Relaxed structures from a DFT study of anatase TiO2 with 2 Al for Ti and 1 O vacancy in 12 formula units; lowest arrangement found, stress-free

They can include metastable forms, forms that only their symmetry keeps from distorting, and reference structures, such as a clean host or a free molecule. Many lattices were held, and may come from another functional. Learned potentials proposed many of the starting structures, and made any amorphous part.

A crystal, started in the anatase structure (Al2Ti10O23), loosely relaxed in PBEsol with the lattice free:
{"group": "P-1", "cell": {"a": 7.395, "b": 7.682, "c": 7.782, "alpha": 96.06, "beta": 103.6, "gamma": 104.21}, "sites": [["Al", "2i", 0.0683, 0.3673, 0.9185], ["O", "1g", 0, 0.5, 0.5], ["O", "2i", 0.0254, 0.7983, 0.3007], ["O", "2i", 0.0353, 0.1634, 0.0136], ["O", "2i", 0.1603, 0.5686, 0.1011], ["O", "2i", 0.1641, 0.2261, 0.4208], ["O", "2i", 0.1686, 0.9305, 0.742], ["O", "2i", 0.328, 0.4225, 0.9156], ["O", "2i", 0.3317, 0.0805, 0.2484], ["O", "2i", 0.3391, 0.7656, 0.5835], ["O", "2i", 0.4523, 0.8316, 0.999], ["O", "2i", 0.464, 0.4976, 0.3378], ["O", "2i", 0.4672, 0.1733, 0.673], ["Ti", "2i", 0.0614, 0.0351, 0.2022], ["Ti", "2i", 0.0683, 0.7432, 0.5244], ["Ti", "2i", 0.4356, 0.6202, 0.1266], ["Ti", "2i", 0.4414, 0.2931, 0.4654], ["Ti", "2i", 0.4453, 0.9675, 0.7994]]}

A crystal, started in the anatase structure (Al2Ti10O23), relaxed in PBEsol with the lattice free:
{"group": "C2/m", "cell": {"a": 10.538, "b": 11.002, "c": 7.628, "beta": 113.27}, "sites": [["Al", "4i", 0.1294, 0.5, 0.1562], ["O", "2d", 0, 0.5, 0.5], ["O", "4i", 0.0628, 0.5, 0.8965], ["O", "4i", 0.1587, 0, 0.2017], ["O", "4i", 0.1759, 0, 0.7619], ["O", "8j", 0.0785, 0.1577, 0.4193], ["O", "8j", 0.0822, 0.1809, 0.9196], ["O", "8j", 0.1643, 0.3434, 0.2372], ["O", "8j", 0.1784, 0.3289, 0.7184], ["Ti", "4i", 0.1438, 0.5, 0.7257], ["Ti", "8j", 0.117, 0.1762, 0.1914], ["Ti", "8j", 0.1246, 0.1641, 0.6909]]}

A crystal, started in the anatase structure (Al2Ti10O23), relaxed in r2SCAN+rVV10 with the lattice free:
{"group": "C2/m", "cell": {"a": 10.541, "b": 10.977, "c": 7.608, "beta": 113.3}, "sites": [["Al", "4i", 0.1287, 0.5, 0.1563], ["O", "2d", 0, 0.5, 0.5], ["O", "4i", 0.063, 0.5, 0.8973], ["O", "4i", 0.1576, 0, 0.1974], ["O", "4i", 0.1772, 0, 0.7681], ["O", "8j", 0.0781, 0.1552, 0.4191], ["O", "8j", 0.0825, 0.1836, 0.9199], ["O", "8j", 0.164, 0.3447, 0.2407], ["O", "8j", 0.1787, 0.3287, 0.716], ["Ti", "4i", 0.144, 0.5, 0.7261], ["Ti", "8j", 0.117, 0.1768, 0.1919], ["Ti", "8j", 0.1254, 0.1633, 0.6913]]}

A crystal, started in the anatase structure (Al2Ti10O23), relaxed in LDA with the lattice free:
{"group": "C2/m", "cell": {"a": 10.473, "b": 10.902, "c": 7.55, "beta": 113.35}, "sites": [["Al", "4i", 0.1291, 0.5, 0.1575], ["O", "2d", 0, 0.5, 0.5], ["O", "4i", 0.0627, 0.5, 0.8968], ["O", "4i", 0.1575, 0, 0.2001], ["O", "4i", 0.1767, 0, 0.7675], ["O", "8j", 0.0783, 0.1562, 0.4194], ["O", "8j", 0.0824, 0.1826, 0.92], ["O", "8j", 0.1651, 0.3438, 0.2411], ["O", "8j", 0.1787, 0.3289, 0.7182], ["Ti", "4i", 0.1445, 0.5, 0.7264], ["Ti", "8j", 0.1171, 0.1763, 0.1922], ["Ti", "8j", 0.125, 0.1637, 0.6918]]}
